Relaxed surfaces of RbFeMoO5 (P21)

Miller indices refer to the conventional cell with roughly a = 5.5 Å, b = 5.9 Å, c = 10.2 Å, beta = 105.6°. A slab's termination, or an adsorbate's site, needn't be the most stable one. Unless it was free, the lattice is the bulk crystal's, which may come from another functional.

A (001) slab (8 Fe, 8 Mo, 40 O and 8 Rb atoms), relaxed in r2SCAN:
64
Lattice="5.8315 0 0 0 10.8835 0 0 0 33.357" pbc="T T F"
O 2.002 5.393 7.778
O 2.002 10.835 7.778
O 4.727 0.407 8.303
O 4.727 5.849 8.303
Rb 0.184 3.203 8.383
Rb 0.184 8.644 8.383
Mo 3.125 0.522 8.952
Mo 3.125 5.964 8.952
O 2.753 2.269 9.346
O 2.753 7.711 9.346
O 2.989 4.958 10.441
O 2.99 10.4 10.441
Fe 3.258 3.161 10.988
Fe 3.258 8.603 10.989
O 5.017 2.82 11.172
O 5.017 8.261 11.172
O 2.095 2.711 12.279
O 2.095 8.153 12.279
Fe 0.342 2.362 12.467
Fe 0.342 7.803 12.468
O 0.067 0.561 13.018
O 0.067 6.003 13.018
O 5.665 3.252 14.106
O 5.665 8.693 14.107
Mo 0.001 5.017 14.52
Mo 0.001 10.459 14.52
Rb 2.925 2.482 15.209
Rb 2.925 7.923 15.209
O 4.49 0.046 15.504
O 1.429 5.268 15.468
O 4.49 5.487 15.504
O 1.429 10.71 15.467
O 1.574 2.759 17.853
O 4.344 2.978 17.889
O 1.574 8.2 17.853
O 4.344 8.42 17.889
Rb 0.01 0.323 18.148
Rb 0.01 5.764 18.148
Mo 2.917 3.229 18.837
Mo 2.917 8.671 18.837
O 2.749 4.994 19.251
O 2.749 10.436 19.25
O 2.983 2.243 20.339
O 2.982 7.685 20.339
Fe 3.258 0.443 20.889
Fe 3.258 5.884 20.89
O 5.011 0.093 21.078
O 5.011 5.535 21.078
O 2.101 5.426 22.185
O 2.101 10.868 22.185
Fe 0.342 5.085 22.369
Fe 0.342 10.527 22.368
O 0.074 3.288 22.916
O 0.074 8.73 22.916
O 5.669 0.535 24.011
O 5.669 5.977 24.011
Mo 0.209 2.282 24.405
Mo 0.209 7.724 24.405
Rb 3.099 5.043 24.974
Rb 3.099 10.485 24.974
O 1.811 2.397 25.054
O 1.812 7.839 25.054
O 4.918 2.853 25.579
O 4.918 8.295 25.579
